Relaxed surfaces of Hf2ReRh (Fm-3m)

Miller indices refer to the conventional cell with roughly a = 6.5 Å. A slab's termination, or an adsorbate's site, needn't be the most stable one. Unless it was free, the lattice is the bulk crystal's, which may come from another functional.

A (110) slab (14 Hf, 7 Re and 7 Rh atoms), relaxed in r2SCAN:
28
Lattice="4.6015 0 0 0 6.5075 0 0 0 28.8045" pbc="T T F"
Hf 2.301 1.619 7.505
Hf 2.301 4.888 7.505
Re 0 0 7.629
Rh 0 3.254 7.651
Rh 2.301 0 9.812
Hf 0 1.62 9.782
Re 2.301 3.254 9.796
Hf 0 4.887 9.782
Re 0 0 12.119
Hf 2.301 1.63 12.099
Rh 0 3.254 12.113
Hf 2.301 4.877 12.099
Rh 2.301 0 14.402
Hf 0 1.624 14.402
Re 2.301 3.254 14.402
Hf 0 4.884 14.402
Re 0 0 16.685
Hf 2.301 1.63 16.706
Rh 0 3.254 16.691
Hf 2.301 4.877 16.706
Rh 2.301 0 18.992
Hf 0 1.62 19.023
Re 2.301 3.254 19.009
Hf 0 4.887 19.023
Re 0 0 21.176
Rh 0 3.254 21.154
Hf 2.301 1.619 21.3
Hf 2.301 4.888 21.3

A (111) slab (16 Hf, 8 Re and 8 Rh atoms), relaxed in r2SCAN:
32
Lattice="4.6015 0 0 0 7.97 0 0 0 30.0284" pbc="T T F"
Rh 0 2.615 7.877
Hf 2.301 1.284 8.459
Hf 0 5.347 8.5
Re 2.301 3.998 9.411
Re 0 7.939 9.43
Hf 2.301 6.631 10.231
Hf 0 2.656 10.368
Rh 2.301 1.338 11.241
Rh 0 5.304 11.26
Hf 2.301 3.995 12.186
Hf 0 7.956 12.172
Re 2.301 6.64 13.134
Re 0 2.657 13.17
Hf 2.301 1.323 14.073
Hf 0 5.316 14.088
Rh 2.301 3.989 15.019
Rh 0 7.966 15.009
Hf 2.301 6.639 15.94
Hf 0 2.662 15.956
Re 2.301 1.328 16.858
Re 0 5.315 16.895
Hf 0 7.96 17.842
Hf 2.301 3.999 17.857
Rh 0 2.647 18.788
Rh 2.301 6.651 18.768
Hf 2.301 1.329 19.661
Hf 0 5.324 19.798
Re 2.301 4.016 20.598
Re 0 7.957 20.617
Hf 2.301 6.608 21.529
Hf 0 2.701 21.57
Rh 2.301 1.37 22.152

A (331) slab (28 Hf, 14 Re and 14 Rh atoms), relaxed in r2SCAN:
56
Lattice="9.203 0 0 2.3007 10.0287 0 0 0 25.4505" pbc="T T F"
Rh 4.6 2.961 7.814
Hf 2.26 1.582 7.998
Hf 6.942 1.576 7.997
Re 4.604 0.038 8.403
Re 9.201 0.027 8.389
Hf 9.184 8.442 8.633
Hf 4.62 8.452 8.63
Rh 2.306 6.86 9.141
Rh 6.9 6.865 9.127
Hf 9.202 5.235 9.316
Hf 4.603 5.273 9.297
Re 2.287 3.675 9.776
Re 6.915 3.673 9.773
Hf 9.202 2.139 10.091
Hf 4.601 2.099 10.188
Rh 2.309 0.529 10.502
Rh 6.894 0.526 10.503
Hf 2.301 8.978 10.833
Hf 6.902 8.964 10.85
Re 4.603 7.394 11.212
Re 9.201 7.379 11.206
Hf 2.3 5.811 11.578
Hf 6.903 5.805 11.576
Rh 4.605 4.281 11.96
Rh 9.2 4.267 11.96
Hf 2.294 2.663 12.348
Hf 6.909 2.661 12.347
Re 9.203 1.064 12.697
Re 4.602 1.047 12.753
Hf 4.608 9.477 13.103
Hf 9.197 9.479 13.104
Rh 2.298 7.859 13.491
Rh 6.906 7.873 13.491
Hf 4.602 6.329 13.872
Hf 9.203 6.335 13.875
Re 2.299 4.746 14.238
Re 6.904 4.761 14.245
Hf 4.602 3.162 14.617
Hf 9.203 3.176 14.6
Rh 2.293 1.582 14.948
Rh 6.911 1.585 14.947
Hf 9.203 0.012 15.262
Hf 6.903 10.001 15.36
Re 4.615 8.465 15.675
Re 9.191 8.467 15.678
Hf 6.904 6.905 16.135
Hf 2.3 6.867 16.154
Rh 4.596 5.28 16.309
Rh 9.206 5.275 16.323
Hf 2.282 3.688 16.821
Hf 6.921 3.698 16.818
Re 9.201 2.073 17.048
Re 4.604 2.085 17.062
Hf 2.341 0.53 17.452
Hf 6.863 0.535 17.454
Rh 2.302 9.179 17.637

A (211) slab (16 Hf, 8 Re and 8 Rh atoms), relaxed in r2SCAN:
32
Lattice="4.6015 0 0 0 11.2713 0 0 0 24.2984" pbc="T T F"
Hf 2.301 1.036 7.601
Hf 2.301 6.56 7.644
Re 2.301 3.764 7.696
Rh 2.301 9.325 7.749
Re 0 0.102 8.83
Hf 0 2.899 8.791
Rh 0 5.748 8.844
Hf 0 8.512 8.771
Re 2.301 7.49 10.147
Hf 2.301 10.356 10.136
Rh 2.301 1.874 10.179
Hf 2.301 4.657 10.175
Hf 0 0.957 11.442
Rh 0 9.37 11.423
Re 0 3.76 11.511
Hf 0 6.567 11.471
Hf 2.301 8.462 12.827
Re 2.301 11.269 12.787
Hf 2.301 2.8 12.857
Rh 2.301 5.658 12.876
Rh 0 1.883 14.119
Hf 0 10.371 14.124
Hf 0 4.673 14.162
Re 0 7.538 14.152
Hf 2.301 0.858 15.507
Re 2.301 3.655 15.469
Hf 2.301 6.517 15.527
Rh 2.301 9.28 15.454
Rh 0 5.703 16.549
Re 0 11.264 16.602
Hf 0 2.721 16.697
Hf 0 8.468 16.654
